Relaxed structures: Cu2ZnGeS4

Biaxial strain was applied to Cu2ZnGeS4 in the (110) plane. Positive strain is tensile. The atoms and the rest of the lattice relaxed, so that the only stress is the imposed one.

Cu2ZnGeS4 (I-4), relaxed in rev-vdW-DF2 (CP2K):
{"group": "I-4", "cell": {"a": 5.357, "c": 10.647}, "sites": [["Cu", "2a", 0, 0, 0], ["Cu", "2d", 0, 0.5, 0.75], ["Ge", "2c", 0, 0.5, 0.25], ["S", "8g", 0.2445, 0.7537, 0.1262], ["Zn", "2b", 0, 0, 0.5]]}

Cu2ZnGeS4 (I-4), -3% biaxial strain in the (110) plane, relaxed in HSE06 (our DFT code):
{"group": "C2", "cell": {"a": 7.347, "b": 10.241, "c": 5.338, "beta": 133.4}, "sites": [["Cu", "2a", 0, 0.9961, 0], ["Cu", "2b", 0, 0.2477, 0.5], ["Ge", "2b", 0, 0.7484, 0.5], ["S", "4c", 0.2416, 0.8754, 0.4948], ["S", "4c", 0.2442, 0.6302, 0.9828], ["Zn", "2a", 0, 0.4965, 0]]}

Cu2ZnGeS4 (I-4), -3% biaxial strain in the (110) plane, relaxed in PBEsol (our DFT code):
{"group": "C2", "cell": {"a": 7.225, "b": 10.169, "c": 5.253, "beta": 133.36}, "sites": [["Cu", "2a", 0, 0.9965, 0], ["Cu", "2b", 0, 0.2474, 0.5], ["Ge", "2b", 0, 0.7479, 0.5], ["S", "4c", 0.2449, 0.8771, 0.4899], ["S", "4c", 0.2468, 0.129, 0.0024], ["Zn", "2a", 0, 0.4959, 0]]}

Cu2ZnGeS4 (I-4), -3% biaxial strain in the (110) plane, relaxed in r2SCAN (our DFT code):
{"group": "C2", "cell": {"a": 7.28, "b": 10.21, "c": 5.291, "beta": 133.39}, "sites": [["Cu", "2a", 0, 0.9964, 0], ["Cu", "2b", 0, 0.2475, 0.5], ["Ge", "2b", 0, 0.7483, 0.5], ["S", "4c", 0.2434, 0.8763, 0.492], ["S", "4c", 0.2492, 0.6295, 0.9911], ["Zn", "2a", 0, 0.4963, 0]]}

Cu2ZnGeS4 (I-4), -3% biaxial strain in the (110) plane, relaxed in rev-vdW-DF2 (CP2K):
{"group": "C2", "cell": {"a": 7.349, "b": 10.327, "c": 5.345, "beta": 133.37}, "sites": [["Cu", "2a", 0, 0.9957, 0], ["Cu", "2b", 0, 0.2465, 0.5], ["Ge", "2b", 0, 0.7486, 0.5], ["S", "4c", 0.2454, 0.8772, 0.491], ["S", "4c", 0.2473, 0.1291, 0.0034], ["Zn", "2a", 0, 0.4965, 0]]}

Cu2ZnGeS4 (I-4), -1.5% biaxial strain in the (110) plane, relaxed in HSE06 (our DFT code):
{"group": "C2", "cell": {"a": 7.461, "b": 10.4, "c": 5.345, "beta": 134.23}, "sites": [["Cu", "2a", 0, 0.9981, 0], ["Cu", "2b", 0, 0.249, 0.5], ["Ge", "2b", 0, 0.7493, 0.5], ["S", "4c", 0.2407, 0.8736, 0.495], ["S", "4c", 0.2445, 0.629, 0.9837], ["Zn", "2a", 0, 0.4985, 0]]}

Cu2ZnGeS4 (I-4), -1.5% biaxial strain in the (110) plane, relaxed in PBEsol (our DFT code):
{"group": "C2", "cell": {"a": 7.337, "b": 10.326, "c": 5.258, "beta": 134.2}, "sites": [["Cu", "2a", 0, 0.9983, 0], ["Cu", "2b", 0, 0.2488, 0.5], ["Ge", "2b", 0, 0.7491, 0.5], ["S", "4c", 0.2447, 0.8753, 0.4901], ["S", "4c", 0.2463, 0.1276, 0.0019], ["Zn", "2a", 0, 0.4981, 0]]}

Cu2ZnGeS4 (I-4), -1.5% biaxial strain in the (110) plane, relaxed in r2SCAN (our DFT code):
{"group": "C2", "cell": {"a": 7.393, "b": 10.368, "c": 5.297, "beta": 134.22}, "sites": [["Cu", "2a", 0, 0.9983, 0], ["Cu", "2b", 0, 0.2488, 0.5], ["Ge", "2b", 0, 0.7492, 0.5], ["S", "4c", 0.2429, 0.8745, 0.4922], ["S", "4c", 0.2496, 0.6282, 0.9917], ["Zn", "2a", 0, 0.4983, 0]]}

Cu2ZnGeS4 (I-4), -1.5% biaxial strain in the (110) plane, relaxed in rev-vdW-DF2 (CP2K):
{"group": "C2", "cell": {"a": 7.463, "b": 10.486, "c": 5.347, "beta": 134.17}, "sites": [["Cu", "2a", 0, 0.9985, 0], ["Cu", "2b", 0, 0.2483, 0.5], ["Ge", "2b", 0, 0.7494, 0.5], ["S", "4c", 0.2447, 0.8755, 0.4903], ["S", "4c", 0.2472, 0.1276, 0.0027], ["Zn", "2a", 0, 0.4976, 0]]}

Cu2ZnGeS4 (I-4), +1.5% biaxial strain in the (110) plane, relaxed in HSE06 (our DFT code):
{"group": "C2", "cell": {"a": 7.495, "b": 10.717, "c": 5.367, "beta": 134.26}, "sites": [["Cu", "2a", 0, 0.0018, 0], ["Cu", "2b", 0, 0.7506, 0.5], ["Ge", "2b", 0, 0.2507, 0.5], ["S", "4c", 0.2402, 0.1272, 0.4957], ["S", "4c", 0.2432, 0.3706, 0.9816], ["Zn", "2a", 0, 0.5013, 0]]}

Cu2ZnGeS4 (I-4), +1.5% biaxial strain in the (110) plane, relaxed in PBEsol (our DFT code):
{"group": "C2", "cell": {"a": 7.366, "b": 10.641, "c": 5.276, "beta": 134.24}, "sites": [["Cu", "2a", 0, 0.0015, 0], ["Cu", "2b", 0, 0.7511, 0.5], ["Ge", "2b", 0, 0.2508, 0.5], ["S", "4c", 0.2444, 0.1253, 0.49], ["S", "4c", 0.2464, 0.8722, 0.0025], ["Zn", "2a", 0, 0.5015, 0]]}

Cu2ZnGeS4 (I-4), +1.5% biaxial strain in the (110) plane, relaxed in r2SCAN (our DFT code):
{"group": "C2", "cell": {"a": 7.427, "b": 10.684, "c": 5.318, "beta": 134.25}, "sites": [["Cu", "2a", 0, 0.0016, 0], ["Cu", "2b", 0, 0.7509, 0.5], ["Ge", "2b", 0, 0.2507, 0.5], ["S", "4c", 0.2426, 0.1262, 0.4924], ["S", "4c", 0.2491, 0.3715, 0.9906], ["Zn", "2a", 0, 0.5014, 0]]}

Cu2ZnGeS4 (I-4), +1.5% biaxial strain in the (110) plane, relaxed in rev-vdW-DF2 (CP2K):
{"group": "C2", "cell": {"a": 7.487, "b": 10.806, "c": 5.365, "beta": 134.21}, "sites": [["Cu", "2a", 0, 0.0021, 0], ["Cu", "2b", 0, 0.7522, 0.5], ["Ge", "2b", 0, 0.2501, 0.5], ["S", "4c", 0.2451, 0.1249, 0.4907], ["S", "4c", 0.2468, 0.8721, 0.003], ["Zn", "2a", 0, 0.5016, 0]]}

Cu2ZnGeS4 (I-4), +3% biaxial strain in the (110) plane, relaxed in HSE06 (our DFT code):
{"group": "C2", "cell": {"a": 7.426, "b": 10.875, "c": 5.383, "beta": 133.56}, "sites": [["Cu", "2a", 0, 0.0032, 0], ["Cu", "2b", 0, 0.7506, 0.5], ["Ge", "2b", 0, 0.2514, 0.5], ["S", "4c", 0.2406, 0.1268, 0.4965], ["S", "4c", 0.2416, 0.3695, 0.9785], ["Zn", "2a", 0, 0.5023, 0]]}

Cu2ZnGeS4 (I-4), +3% biaxial strain in the (110) plane, relaxed in PBEsol (our DFT code):
{"group": "C2", "cell": {"a": 7.292, "b": 10.798, "c": 5.289, "beta": 133.51}, "sites": [["Cu", "2a", 0, 0.0029, 0], ["Cu", "2b", 0, 0.7521, 0.5], ["Ge", "2b", 0, 0.2514, 0.5], ["S", "4c", 0.2445, 0.1245, 0.4898], ["S", "4c", 0.2469, 0.871, 0.0037], ["Zn", "2a", 0, 0.5027, 0]]}

Cu2ZnGeS4 (I-4), +3% biaxial strain in the (110) plane, relaxed in r2SCAN (our DFT code):
{"group": "C2", "cell": {"a": 7.356, "b": 10.842, "c": 5.333, "beta": 133.55}, "sites": [["Cu", "2a", 0, 0.0029, 0], ["Cu", "2b", 0, 0.7515, 0.5], ["Ge", "2b", 0, 0.2513, 0.5], ["S", "4c", 0.2428, 0.1255, 0.4926], ["S", "4c", 0.2482, 0.3704, 0.9887], ["Zn", "2a", 0, 0.5025, 0]]}

Cu2ZnGeS4 (I-4), +3% biaxial strain in the (110) plane, relaxed in rev-vdW-DF2 (CP2K):
{"group": "C2", "cell": {"a": 7.412, "b": 10.965, "c": 5.378, "beta": 133.49}, "sites": [["Cu", "2a", 0, 0.0038, 0], ["Cu", "2b", 0, 0.7534, 0.5], ["Ge", "2b", 0, 0.2505, 0.5], ["S", "4c", 0.2456, 0.124, 0.4908], ["S", "4c", 0.2469, 0.8709, 0.0037], ["Zn", "2a", 0, 0.5025, 0]]}

Cu2ZnGeS4 (I-4), +3% biaxial strain in the (110) plane, other dimensions held, relaxed in HSE06 (our DFT code):
{"group": "C2", "cell": {"a": 7.574, "b": 10.875, "c": 5.437, "beta": 134.15}, "sites": [["Cu", "2a", 0, 0.9981, 0], ["Cu", "2b", 0, 0.7504, 0.5], ["Ge", "2b", 0, 0.249, 0.5], ["S", "4c", 0.237, 0.1297, 0.9779], ["S", "4c", 0.2423, 0.3723, 0.503], ["Zn", "2a", 0, 0.4987, 0]]}

Cu2ZnGeS4 (I-4), +3% biaxial strain in the (110) plane, other dimensions held, relaxed in PBEsol (our DFT code):
{"group": "C2", "cell": {"a": 7.449, "b": 10.798, "c": 5.347, "beta": 134.15}, "sites": [["Cu", "2a", 0, 0.0017, 0], ["Cu", "2b", 0, 0.7507, 0.5], ["Ge", "2b", 0, 0.2509, 0.5], ["S", "4c", 0.2438, 0.1256, 0.4901], ["S", "4c", 0.247, 0.872, 0.004], ["Zn", "2a", 0, 0.5014, 0]]}

Cu2ZnGeS4 (I-4), +3% biaxial strain in the (110) plane, other dimensions held, relaxed in r2SCAN (our DFT code):
{"group": "C2", "cell": {"a": 7.505, "b": 10.842, "c": 5.387, "beta": 134.15}, "sites": [["Cu", "2a", 0, 0.9983, 0], ["Cu", "2b", 0, 0.7497, 0.5], ["Ge", "2b", 0, 0.2491, 0.5], ["S", "4c", 0.2405, 0.1287, 0.9883], ["S", "4c", 0.2489, 0.3735, 0.507], ["Zn", "2a", 0, 0.4986, 0]]}

Cu2ZnGeS4 (I-4), +3% biaxial strain in the (110) plane, other dimensions held, relaxed in rev-vdW-DF2 (CP2K):
{"group": "C2", "cell": {"a": 7.576, "b": 10.965, "c": 5.438, "beta": 134.15}, "sites": [["Cu", "2a", 0, 0.0008, 0], ["Cu", "2b", 0, 0.7514, 0.5], ["Ge", "2b", 0, 0.2505, 0.5], ["S", "4c", 0.244, 0.125, 0.4895], ["S", "4c", 0.2476, 0.872, 0.0034], ["Zn", "2a", 0, 0.5032, 0]]}
